Relaxed structures: Im-3m Na(100) on Pm-3m HfRu(110)

5 cells of Na(100) on 6 of HfRu(110), with [012] along [1-10]; the film is strained by +3.2% and −2.7% in the plane and −0.1% along its normal. The learned potential PET-MAD placed the film on the substrate, for up to three pairs of terminations. DFT then relaxed up to 6 Å on each side of the interface, with the rest of the substrate held and the rest of the film rigid, and the same atoms of each slab alone.

The interface (Hf36Na30Ru36), relaxed in r2SCAN+rVV10:
102
Lattice="0 9.1059 0 -9.6583 0 0 0 0 38.4" pbc="T T F"
Hf -9.653 2.275 7.114
Hf -6.434 2.275 7.114
Hf -3.214 2.275 7.114
Hf -9.653 6.828 7.114
Hf -6.434 6.828 7.114
Hf -3.214 6.828 7.114
Ru -8.043 4.545 7.337
Ru -4.824 4.545 7.337
Ru -1.604 4.545 7.337
Ru -8.043 9.098 7.337
Ru -4.824 9.098 7.337
Ru -1.604 9.098 7.337
Hf -9.655 4.551 9.406
Hf -6.435 4.551 9.406
Hf -3.216 4.551 9.406
Hf -9.655 9.104 9.406
Hf -6.435 9.104 9.406
Hf -3.216 9.104 9.406
Ru -8.048 2.274 9.454
Ru -4.829 2.274 9.454
Ru -1.609 2.274 9.454
Ru -8.048 6.827 9.454
Ru -4.829 6.827 9.454
Ru -1.609 6.827 9.454
Ru -8.049 0 11.74
Ru -4.829 0 11.74
Ru -1.61 0 11.74
Hf -6.439 2.276 11.74
Hf -3.219 2.276 11.74
Hf 0 2.276 11.74
Ru -8.049 4.553 11.74
Ru -4.829 4.553 11.74
Ru -1.61 4.553 11.74
Hf -6.439 6.829 11.74
Hf -3.219 6.829 11.74
Hf 0 6.829 11.74
Hf -9.657 0 14.006
Hf -6.441 0 14.007
Hf -3.22 0 14.008
Ru -8.05 2.276 13.999
Ru -4.832 2.276 13.994
Ru -1.609 2.276 13.994
Hf -6.438 4.554 14.011
Hf -3.22 4.553 14.002
Hf -0.001 4.552 14.01
Ru -8.047 6.83 13.999
Ru -4.83 6.83 13.994
Ru -1.607 6.83 13.993
Ru -8.049 0 16.286
Ru -4.83 0.002 16.264
Hf -6.444 2.262 16.317
Hf -3.223 2.297 16.306
Hf -0.002 2.26 16.321
Ru -8.049 4.553 16.27
Ru -4.83 4.554 16.264
Ru -1.609 4.552 16.263
Hf -9.653 6.844 16.316
Hf -6.437 6.846 16.323
Hf -3.217 6.81 16.305
Ru -1.61 9.105 16.263
Ru -4.847 2.288 18.422
Ru -1.633 2.282 18.423
Ru -4.804 6.826 18.423
Ru -1.591 6.82 18.421
Hf -3.221 0.001 18.509
Ru -8.061 2.26 18.473
Hf -6.447 4.548 18.529
Hf -9.652 4.558 18.525
Ru -8.036 6.846 18.476
Hf -6.423 0.008 18.63
Hf -3.22 4.556 18.645
Hf -0.017 9.097 18.625
Na -3.531 1.933 21.032
Na -2.854 7.207 21.047
Na -0.303 2.637 21.068
Na -6.087 6.453 21.077
Na -6.583 2.802 21.301
Na -9.488 6.238 21.315
Na -8.071 9.065 21.598
Na -3.201 4.561 22.944
Na -1.456 0.619 23.448
Na -4.97 8.576 23.398
Na -0.073 3.705 24.793
Na -6.313 5.479 24.796
Na -8.026 0.045 25.14
Na -4.277 2.111 25.218
Na -2.127 7.049 25.195
Na -1.266 0.948 27.188
Na -7.061 2.769 27.188
Na -3.197 4.591 27.188
Na -8.992 6.412 27.188
Na -5.129 8.233 27.188
Na -8.026 0.041 29.244
Na -4.163 1.862 29.244
Na -0.299 3.683 29.244
Na -6.094 5.504 29.244
Na -2.231 7.325 29.244
Na -1.262 0.949 31.393
Na -7.057 2.77 31.393
Na -3.193 4.592 31.393
Na -8.988 6.413 31.393
Na -5.125 8.234 31.393

The strained slab of Im-3m Na(100) alone (Na30), relaxed in r2SCAN+rVV10:
30
Lattice="0 9.1059 0 -9.6583 0 0 0 0 24" pbc="T T F"
Na -8.016 0.035 6.766
Na -4.151 1.852 6.756
Na -0.285 3.693 6.761
Na -6.066 5.511 6.764
Na -2.221 7.314 6.762
Na -1.261 0.955 8.904
Na -7.044 2.774 8.901
Na -3.191 4.589 8.911
Na -8.968 6.414 8.912
Na -5.116 8.243 8.914
Na -8.019 0.048 10.961
Na -4.152 1.867 10.968
Na -0.29 3.683 10.963
Na -6.085 5.501 10.967
Na -2.216 7.317 10.965
Na -1.253 0.954 13.039
Na -7.048 2.776 13.039
Na -3.185 4.597 13.039
Na -8.98 6.418 13.039
Na -5.117 8.239 13.039
Na -8.014 0.047 15.095
Na -4.15 1.868 15.095
Na -0.287 3.689 15.095
Na -6.082 5.51 15.095
Na -2.219 7.332 15.095
Na -1.249 0.955 17.244
Na -7.044 2.777 17.244
Na -3.181 4.598 17.244
Na -8.976 6.419 17.244
Na -5.112 8.24 17.244
